Relaxed surfaces of Ba2FeNdO6 (Fm-3m)

Miller indices refer to the conventional cell with roughly a = 8.4 Å. A slab's termination, or an adsorbate's site, needn't be the most stable one. Unless it was free, the lattice is the bulk crystal's, which may come from another functional.

A (110) slab (8 Ba, 4 Fe, 4 Nd and 24 O atoms), relaxed in r2SCAN+U:
40
Lattice="5.9053 0 0 0 8.3513 0 0 0 27.9119" pbc="T T F"
O 0.732 0 8.124
O 5.173 0 8.124
Nd 2.953 0 9.09
O 2.953 2.348 9.218
O 2.953 6.003 9.218
Ba 0 2.04 9.637
Ba 0 6.311 9.637
Fe 2.953 4.176 9.712
O 1.502 4.176 10.882
O 4.404 4.176 10.882
O 1.409 0 10.995
O 4.496 0 10.995
Ba 2.953 1.98 12.344
Ba 2.953 6.371 12.344
Fe 0 0 12.39
O 0 1.859 12.391
O 0 6.493 12.391
Nd 0 4.176 12.584
O 1.339 0 13.696
O 4.566 0 13.696
O 1.614 4.176 14.216
O 4.292 4.176 14.216
Nd 2.953 0 15.329
O 2.953 2.317 15.521
Fe 2.953 4.176 15.522
O 2.953 6.035 15.521
Ba 0 2.196 15.568
Ba 0 6.156 15.568
O 1.543 4.176 16.918
O 4.362 4.176 16.918
O 1.451 0 17.03
O 4.454 0 17.03
Fe 0 0 18.201
Ba 2.953 2.135 18.275
Ba 2.953 6.216 18.275
O 0 1.828 18.695
O 0 6.524 18.695
Nd 0 4.176 18.823
O 2.221 4.176 19.789
O 3.684 4.176 19.789

A (331) slab (24 Ba, 12 Fe, 12 Nd and 72 O atoms), relaxed in r2SCAN+U:
120
Lattice="5.9053 0 0 0 25.7405 0 0 0 27.2955" pbc="T T F"
O 2.953 0.314 7.912
Nd 2.953 23.822 7.868
O 0 13.615 7.991
O 0.737 6.377 8.415
O 5.168 6.377 8.415
Ba 2.953 12.569 8.487
O 2.212 19.398 8.541
O 3.693 19.398 8.541
Ba 0 25.692 8.717
Fe 2.953 1.916 9.046
O 2.953 3.796 8.985
Fe 0 14.948 9.059
O 0 16.78 9.192
O 1.434 23.533 9.283
O 4.472 23.533 9.283
Nd 2.953 6.153 9.431
Ba 0 4.074 9.453
O 1.631 10.607 9.478
O 4.274 10.607 9.478
Ba 2.953 17.028 9.511
Nd 0 19.114 9.631
Ba 0 8.47 9.938
O 1.505 14.572 9.997
O 4.4 14.572 9.997
O 1.491 1.578 10.152
O 4.415 1.578 10.152
O 2.953 8.324 10.21
O 0 21.264 10.405
Ba 2.953 21.102 10.492
Fe 2.953 10.177 10.64
Fe 0 23.042 10.863
Ba 0 12.044 11.074
O 1.413 5.62 11.218
O 4.492 5.62 11.218
O 2.953 12.023 11.2
O 0 24.854 11.226
O 1.56 18.617 11.355
O 4.346 18.617 11.355
Ba 2.953 24.976 11.465
Nd 2.953 14.191 11.763
Nd 0 1.317 11.923
O 1.628 9.856 11.986
O 4.277 9.856 11.986
Ba 2.953 3.502 12.122
O 1.417 22.769 12.121
O 4.488 22.769 12.121
O 0 3.578 12.182
Ba 0 16.394 12.237
O 2.953 16.482 12.19
Fe 0 5.432 12.516
Fe 2.953 18.31 12.675
Ba 2.953 7.471 12.846
O 0 7.23 12.885
O 2.953 20.108 13.132
Ba 0 20.381 13.19
O 1.321 13.891 13.351
O 4.584 13.891 13.351
O 1.636 0.942 13.459
O 4.27 0.942 13.459
Nd 0 9.463 13.493
O 1.317 5.155 13.839
O 4.588 5.155 13.839
Nd 2.953 22.375 13.804
O 1.631 17.947 13.947
O 4.274 17.947 13.947
Ba 2.953 11.457 14.107
O 0 11.73 14.165
O 2.953 24.607 14.412
Ba 0 24.367 14.452
Fe 0 13.527 14.622
Fe 2.953 0.664 14.781
O 2.953 2.519 15.115
O 0 15.355 15.107
Ba 2.953 15.443 15.061
Ba 0 2.595 15.176
O 1.535 9.069 15.176
O 4.37 9.069 15.176
O 1.324 21.981 15.311
O 4.581 21.981 15.311
Nd 2.953 4.78 15.375
Nd 0 17.647 15.535
Ba 0 6.861 15.833
O 1.393 13.221 15.942
O 4.512 13.221 15.942
O 1.539 0.477 16.079
O 4.367 0.477 16.079
O 2.953 6.984 16.071
O 0 19.814 16.098
Ba 2.953 19.794 16.224
Fe 2.953 8.796 16.434
Fe 0 21.661 16.657
Ba 0 10.735 16.805
O 2.953 10.573 16.892
O 1.462 4.519 17.145
O 4.443 4.519 17.145
O 0 23.513 17.086
O 1.447 17.264 17.3
O 4.458 17.264 17.3
Ba 2.953 23.368 17.359
Nd 2.953 12.723 17.667
Ba 2.953 2.023 17.845
Ba 0 14.809 17.787
O 1.322 21.231 17.82
O 4.584 21.231 17.82
Nd 0 25.684 17.865
O 1.519 8.305 18.014
O 4.386 8.305 18.014
O 2.953 15.057 18.106
Fe 2.953 16.889 18.238
O 0 2.302 18.312
Fe 0 4.182 18.252
Ba 2.953 6.146 18.58
O 0.74 12.439 18.757
O 5.165 12.439 18.757
Ba 0 19.269 18.81
O 2.215 25.461 18.881
O 3.69 25.461 18.881
O 2.953 18.224 19.305
O 0 5.784 19.386
Nd 0 8.017 19.429

A (210) slab (12 Ba, 6 Fe, 6 Nd and 36 O atoms), relaxed in r2SCAN+U with the first 28 atoms held:
60
Lattice="8.3513 0 0 4.1757 9.3371 0 0 0 28.2241" pbc="T T F"
O 1.875 3.735 11.825
Nd 4.176 3.735 11.825
O 6.477 3.735 11.825
Fe 8.351 3.735 11.825
O 4.176 8.308 12.016
O 8.351 5.412 12.664
Ba 2.088 0.934 12.759
Ba 6.263 0.934 12.759
O 4.176 5.793 12.854
O 8.351 2.896 13.502
Fe 4.176 7.47 13.693
O 6.05 7.47 13.693
Nd 8.351 7.47 13.693
O 10.652 7.47 13.693
O 4.176 2.706 13.883
O 4.176 9.146 14.531
Ba 2.088 4.669 14.627
Ba 6.263 4.669 14.627
O 4.176 0.191 14.722
O 4.176 6.631 15.37
O 2.301 1.867 15.56
Fe 4.176 1.867 15.56
O 6.05 1.867 15.56
Nd 8.351 1.867 15.56
O 8.351 6.441 15.751
O 4.176 3.544 16.399
Ba 6.263 8.403 16.494
Ba 10.439 8.403 16.494
O 8.351 1.654 8.185
Ba 1.897 2.947 9.141
Ba 6.454 2.947 9.141
O 4.176 7.082 9.293
Nd 4.176 9.308 9.613
O 4.176 4.831 9.84
O 6.613 9.313 9.762
O 10.09 9.313 9.762
Fe 4.176 0.126 10.132
O 8.351 4.532 10.131
O 4.176 1.9 10.449
Ba 6.167 6.518 10.905
Ba 10.536 6.518 10.905
O 8.351 1.966 11.05
O 8.351 8.404 11.585
O 8.351 3.864 16.784
O 4.176 0.993 17.396
Fe 8.351 5.643 17.424
O 6.498 5.479 17.561
O 10.205 5.479 17.561
Nd 4.176 5.636 17.587
O 8.351 1.118 17.654
Ba 2.067 2.716 18.239
Ba 6.284 2.716 18.239
O 4.176 7.743 18.171
O 8.351 7.314 18.309
Fe 4.176 9.308 19.156
Nd 8.351 9.201 19.389
O 4.176 3.979 19.498
O 1.847 0.294 19.551
O 6.504 0.294 19.551
O 4.176 2.739 20.005

A (100) slab (8 Ba, 4 Fe, 4 Nd and 24 O atoms, net moment 1.2 μB), relaxed in r2SCAN+U with the first 20 atoms held:
40
Lattice="5.9053 0 0 0 5.9053 0 0 0 30.6279" pbc="T T F"
Fe 0 0 12.076
O 1.326 1.326 12.076
O 4.58 1.326 12.076
Nd 2.953 2.953 12.076
O 1.326 4.58 12.076
O 4.58 4.58 12.076
O 0 0 13.95
Ba 2.953 0 14.163
Ba 0 2.953 14.163
O 2.953 2.953 14.377
Nd 0 0 16.251
O 1.627 1.627 16.251
O 4.278 1.627 16.251
Fe 2.953 2.953 16.251
O 1.627 4.278 16.251
O 4.278 4.278 16.251
O 2.953 2.953 18.126
Ba 2.953 0 18.339
Ba 0 2.953 18.339
O 0 0 18.552
Nd 0 0 7.777
O 1.654 1.654 7.901
O 4.252 1.654 7.901
O 1.654 4.252 7.901
O 4.252 4.252 7.901
Fe 2.953 2.953 8.029
Ba 2.953 0 9.927
Ba 0 2.953 9.927
O 2.953 2.953 9.879
O 0 0 10.069
Fe 0 0 20.488
O 1.324 1.324 20.474
O 4.582 1.324 20.474
Nd 2.953 2.953 20.455
O 1.324 4.582 20.474
O 4.582 4.582 20.474
O 0 0 22.35
Ba 2.953 0 22.369
Ba 0 2.953 22.369
O 2.953 2.953 22.719
